Relaxed surfaces of Ti3Al2Cu4 (Cmcm)

Miller indices refer to the conventional cell with roughly a = 14.9 Å, b = 8.6 Å, c = 7.9 Å. A slab's termination, or an adsorbate's site, needn't be the most stable one. Unless it was free, the lattice is the bulk crystal's, which may come from another functional.

A (001) slab (16 Al, 32 Cu and 24 Ti atoms, net moment 33.8 μB), relaxed in r2SCAN with the first 24 atoms held:
72
Lattice="8.5647 0 0 -4.2712 7.4237 0 0 0 29.195" pbc="T T F"
Al 0 0 11.883
Al 4.281 2.477 11.883
Al 0.012 4.946 11.883
Ti 5.695 0.004 12.376
Ti 1.432 2.476 12.432
Ti -2.836 4.938 12.376
Cu 3.556 1.189 13.876
Cu 7.825 1.25 13.876
Cu 5.745 2.461 13.876
Cu -0.743 3.676 13.876
Cu 3.548 3.7 13.876
Cu 1.438 4.921 13.876
Al 3.508 6.066 13.876
Cu -0.732 6.207 13.876
Cu -2.818 7.406 13.876
Ti 1.432 2.476 15.32
Ti 5.695 0.004 15.375
Ti -2.836 4.938 15.375
Al 0 0 15.868
Al 4.281 2.477 15.868
Al 0.012 4.946 15.868
Ti 7.13 2.485 16.361
Ti 2.862 4.948 16.416
Ti -1.401 7.419 16.361
Ti 1.46 2.524 7.523
Ti 5.707 0.019 7.682
Ti -2.829 4.956 7.682
Al 4.293 7.423 7.677
Al 4.304 2.496 7.768
Al 0.017 4.975 7.768
Ti 2.87 0.023 8.449
Ti -1.411 2.5 8.449
Ti 2.861 4.948 8.471
Al 0.762 1.317 9.845
Cu 7.136 0.019 9.873
Cu 5.024 1.239 9.891
Cu 2.859 2.495 9.872
Cu 0.737 3.722 9.872
Cu 5.025 3.744 9.897
Cu -1.432 4.973 9.891
Cu -3.542 6.195 9.873
Cu 0.74 6.223 9.897
Ti 2.863 4.95 11.315
Ti 7.126 2.491 11.379
Ti -1.394 7.419 11.379
Cu 7.112 0.022 17.859
Cu 5.031 1.212 17.857
Al 0.778 1.344 17.882
Cu 2.844 2.5 17.852
Cu 0.748 3.712 17.852
Cu 5.037 3.758 17.855
Cu -1.458 4.965 17.857
Cu -3.528 6.176 17.859
Cu 0.746 6.241 17.855
Ti 2.845 0.004 19.415
Ti -1.415 2.468 19.415
Ti 2.87 4.963 19.372
Al 4.288 2.481 19.788
Al 0.013 4.954 19.788
Al 4.264 7.372 19.856
Ti 5.704 4.957 20.346
Ti 1.452 7.416 20.346
Ti 1.435 2.481 20.39
Cu 3.541 1.22 21.735
Cu 5.732 2.481 21.742
Cu -0.708 3.678 21.735
Cu -0.708 6.206 21.742
Cu 7.82 1.237 21.796
Cu 3.566 3.724 21.754
Cu 1.449 4.948 21.754
Cu -2.828 7.395 21.796
Al 3.562 6.16 22.053

A (110) slab (16 Al, 32 Cu and 24 Ti atoms, net moment 34.8 μB), relaxed in r2SCAN with the first 28 atoms held:
72
Lattice="7.9695 0 0 0 8.5647 0 0 0 29.44" pbc="T T F"
Cu 1.992 0.72 12.276
Cu 5.977 3.506 12.349
Cu 1.992 4.994 12.3
Cu 5.977 7.797 12.324
Ti 0.493 2.814 13.539
Ti 3.491 2.814 13.539
Ti 4.533 5.681 13.548
Ti 7.421 5.681 13.548
Cu 1.992 7.105 13.521
Al 0 8.53 13.547
Al 3.985 8.53 13.547
Cu 5.977 1.429 13.563
Al 1.992 5.034 14.666
Cu 1.992 0.71 14.807
Cu 5.977 3.509 14.774
Cu 5.977 7.805 14.835
Ti 4.478 1.379 16.02
Ti 7.476 1.379 16.02
Cu 1.992 2.796 16.007
Al 0 4.249 16.024
Al 3.985 4.249 16.024
Cu 5.977 5.702 16.042
Ti 0.493 7.119 16.029
Ti 3.491 7.119 16.029
Cu 1.992 0.692 17.213
Cu 5.977 7.788 17.241
Cu 1.992 4.988 17.275
Al 5.977 3.464 17.382
Cu 5.977 3.798 7.477
Cu 1.992 4.784 7.491
Cu 5.977 7.584 7.499
Al 0.09 8.557 8.474
Al 3.895 8.557 8.474
Cu 5.977 1.435 8.557
Ti 0.447 2.836 8.719
Ti 3.537 2.836 8.719
Ti 4.454 5.705 8.717
Ti 7.5 5.705 8.717
Cu 1.992 7.03 8.669
Cu 1.992 0.735 9.791
Cu 5.977 3.512 9.826
Cu 1.992 4.95 9.823
Al 5.977 7.814 9.946
Ti 4.456 1.415 11.048
Ti 7.498 1.415 11.048
Cu 1.992 2.786 11.069
Al 3.994 4.258 11.121
Al 7.96 4.258 11.121
Cu 5.977 5.704 11.093
Ti 0.527 7.112 11.059
Ti 3.458 7.112 11.059
Al 3.993 8.521 18.448
Al 7.961 8.521 18.448
Cu 5.977 1.396 18.51
Ti 0.536 2.804 18.522
Ti 3.449 2.804 18.522
Ti 4.463 5.7 18.506
Ti 7.491 5.7 18.506
Cu 1.992 7.052 18.471
Cu 1.992 0.68 19.692
Cu 5.977 3.468 19.824
Cu 1.992 5 19.755
Cu 5.977 7.863 19.874
Ti 4.461 1.411 20.805
Ti 7.493 1.411 20.805
Ti 0.48 7.078 20.809
Ti 3.505 7.078 20.809
Cu 5.977 5.711 20.855
Cu 1.992 2.791 20.968
Al 0.011 4.241 20.953
Al 3.973 4.241 20.953
Al 1.992 0.646 22.086

A (100) slab (16 Al, 32 Cu and 24 Ti atoms, net moment 33.2 μB), relaxed in r2SCAN with the first 24 atoms held:
72
Lattice="7.9695 0 0 0 8.5758 0 0 0 28.3416" pbc="T T F"
Cu 5.977 0.691 12.31
Cu 1.992 7.885 12.31
Cu 1.992 3.576 12.357
Cu 5.977 5 12.357
Al 0 0 13.557
Al 3.985 0 13.557
Cu 1.992 1.478 13.574
Ti 4.478 2.855 13.578
Ti 7.476 2.855 13.578
Ti 0.493 5.721 13.578
Ti 3.491 5.721 13.578
Cu 5.977 7.098 13.574
Cu 5.977 0.718 14.832
Cu 1.992 3.569 14.764
Cu 5.977 5.006 14.764
Cu 1.992 7.857 14.832
Ti 0.493 1.433 16.019
Ti 3.491 1.433 16.019
Cu 5.977 2.81 16.022
Al 0 4.288 16.04
Al 3.985 4.288 16.04
Cu 1.992 5.766 16.022
Ti 4.478 7.143 16.019
Ti 7.476 7.143 16.019
Cu 5.977 1.082 7.447
Cu 1.992 7.494 7.447
Cu 1.992 3.865 7.477
Cu 5.977 4.711 7.477
Al 0 0 8.514
Al 3.985 0 8.514
Cu 1.992 1.51 8.583
Cu 5.977 7.065 8.583
Ti 4.433 2.849 8.715
Ti 7.521 2.849 8.715
Ti 0.448 5.727 8.715
Ti 3.537 5.727 8.715
Cu 1.992 3.584 9.833
Cu 5.977 4.992 9.833
Cu 5.977 0.665 9.868
Cu 1.992 7.911 9.868
Ti 0.54 1.428 11.054
Ti 3.444 1.428 11.054
Al 5.977 2.706 11.099
Al 0 4.288 11.127
Al 3.985 4.288 11.127
Al 1.992 5.87 11.099
Ti 4.525 7.148 11.054
Ti 7.429 7.148 11.054
Cu 5.977 0.721 17.245
Cu 1.992 7.855 17.245
Cu 1.992 3.631 17.317
Cu 5.977 4.945 17.317
Al 0 0 18.459
Al 3.985 0 18.459
Al 1.992 1.577 18.465
Ti 4.516 2.84 18.526
Ti 7.438 2.84 18.526
Ti 0.532 5.736 18.526
Ti 3.453 5.736 18.526
Al 5.977 6.998 18.465
Cu 1.992 3.551 19.812
Cu 5.977 5.025 19.812
Cu 5.977 0.613 19.885
Cu 1.992 7.962 19.885
Ti 0.424 1.469 20.793
Ti 3.561 1.469 20.793
Ti 4.409 7.107 20.793
Ti 7.546 7.107 20.793
Cu 5.977 2.795 20.874
Cu 1.992 5.781 20.874
Al 0 4.288 20.988
Al 3.985 4.288 20.988

A (111) slab (16 Al, 32 Cu and 24 Ti atoms, net moment 34.6 μB), relaxed in r2SCAN with the first 29 atoms held:
72
Lattice="8.5647 0 0 4.2712 10.8915 0 0 0 25.5463" pbc="T T F"
Ti 9.997 4.545 10.902
Cu 3.556 6.479 10.945
Cu 7.113 0.991 10.99
Cu 7.825 6.437 10.99
Ti 5.695 8.383 11.1
Al 8.565 8.747 11.433
Ti 11.435 9.111 11.766
Cu 0.737 0.124 11.921
Cu 5.033 0.166 11.876
Cu 5.745 5.612 11.875
Ti 2.862 2.058 11.963
Al 8.577 2.46 12.336
Ti 5.729 2.826 12.666
Cu 3.548 4.767 12.782
Cu 7.822 4.784 12.764
Cu 7.112 10.193 12.804
Ti 9.997 6.658 12.871
Al 4.281 7.059 13.246
Ti 7.13 7.414 13.588
Cu 10.002 3.935 13.675
Cu 5.026 9.376 13.681
Ti 7.163 0.414 13.809
Al 9.35 9.28 13.784
Al 4.294 0.771 14.149
Ti 1.424 1.129 14.488
Al 3.508 3.155 14.513
Cu 7.833 3.059 14.616
Cu 11.421 8.499 14.622
Ti 5.729 5.02 14.71
Cu 7.787 10.033 7.5
Cu 7.112 4.293 7.607
Ti 1.519 0.834 7.695
Al 4.378 1.324 7.766
Al 9.343 3.438 8.137
Ti 7.122 1.663 8.334
Cu 4.984 3.637 8.301
Cu 5.708 9.003 8.368
Ti 2.884 5.451 8.622
Al 8.635 5.793 8.712
Al 7.831 8.169 9.015
Ti 5.725 6.215 9.127
Cu 2.842 2.709 9.151
Cu 3.617 8.119 9.219
Ti 9.979 10.139 9.352
Al 4.233 10.459 9.592
Cu 10.028 7.333 10.017
Ti 7.127 10.854 9.975
Cu 5.009 1.817 10.122
Cu 9.306 1.897 10.081
Ti 7.114 3.783 10.213
Al 4.289 4.123 10.579
Al 8.586 5.386 15.011
Ti 2.847 5.767 15.41
Cu 5.736 2.254 15.545
Cu 5.049 7.648 15.498
Cu 9.309 7.669 15.495
Ti 7.148 9.577 15.618
Al 4.23 9.963 16.01
Cu 7.892 1.407 16.349
Ti 9.985 10.371 16.301
Cu 3.553 1.416 16.435
Ti 1.393 3.27 16.415
Cu 7.142 6.792 16.445
Al 4.221 3.726 16.977
Ti 7.112 4.096 16.963
Cu 1.469 0.527 17.172
Cu 4.982 5.977 17.207
Cu 9.405 5.862 17.265
Ti 11.439 7.825 17.253
Al 8.689 8.207 17.814
Ti 5.839 8.581 17.838
Cu 7.796 10.439 17.993

A (201) slab (16 Al, 32 Cu and 24 Ti atoms, net moment 34.1 μB), relaxed in r2SCAN with the first 29 atoms held:
72
Lattice="8.5758 0 0 -4.2879 10.8849 0 0 0 25.5531" pbc="T T F"
Ti 5.721 5.757 10.829
Cu -0.718 7.71 10.932
Al 2.719 2.244 10.957
Cu 3.569 7.663 10.982
Ti 1.433 9.615 11.084
Al 4.288 9.991 11.405
Cu 0.691 1.413 11.849
Ti -1.433 10.338 11.756
Cu 5 1.381 11.884
Ti 7.148 3.301 11.94
Cu 1.478 6.853 11.853
Al 4.288 3.703 12.314
Ti 1.428 4.104 12.687
Cu 3.576 6.024 12.744
Cu 7.098 0.553 12.775
Cu -0.691 5.992 12.778
Ti -2.855 7.953 12.871
Al 0 8.299 13.223
Ti 2.855 8.675 13.543
Cu 0.718 10.627 13.646
Al 5.856 5.161 13.671
Cu -3.569 10.581 13.696
Ti 2.855 1.648 13.798
Al 0 2.023 14.119
Ti 5.721 2.37 14.47
Cu -0.691 4.331 14.563
Cu 3.576 4.299 14.598
Cu -1.478 9.77 14.567
Ti 1.428 6.219 14.654
Cu 7.792 0.361 7.519
Ti 5.837 2.187 7.719
Al 0.114 2.577 7.752
Al 1.449 10.07 8.086
Ti 2.871 2.943 8.266
Cu 0.844 4.895 8.308
Cu 4.966 4.818 8.372
Ti -1.435 6.688 8.598
Al 4.234 7.082 8.672
Cu -1.452 3.98 9.113
Cu 3.539 9.387 9.117
Ti 1.409 7.455 9.18
Cu -0.636 9.328 9.158
Ti 1.392 0.42 9.256
Al 4.265 0.767 9.52
Ti 7.138 1.186 9.942
Cu -2.807 8.554 9.998
Cu 0.683 3.067 10.09
Cu 5.006 3.102 10.052
Ti 2.852 5.04 10.165
Al 0.012 5.368 10.55
Al 4.292 6.656 14.993
Ti -1.447 7.009 15.399
Cu 1.491 3.433 15.522
Cu 0.726 8.893 15.485
Cu 4.979 8.965 15.465
Ti 2.843 10.828 15.612
Al 4.223 0.321 15.969
Ti 1.424 0.682 16.196
Cu 3.636 2.658 16.333
Cu -0.731 2.62 16.388
Ti 5.73 4.55 16.457
Al 2.772 8.073 16.472
Al 0.049 4.872 16.89
Ti 2.882 5.248 16.939
Cu 5.743 1.784 17.154
Cu 0.66 7.201 17.238
Ti -1.441 9.072 17.223
Cu 4.964 7.172 17.292
Al 4.436 9.551 17.875
Ti 1.473 9.967 17.899
Cu 7.821 0.858 17.98
Cu -1.499 6.413 17.964
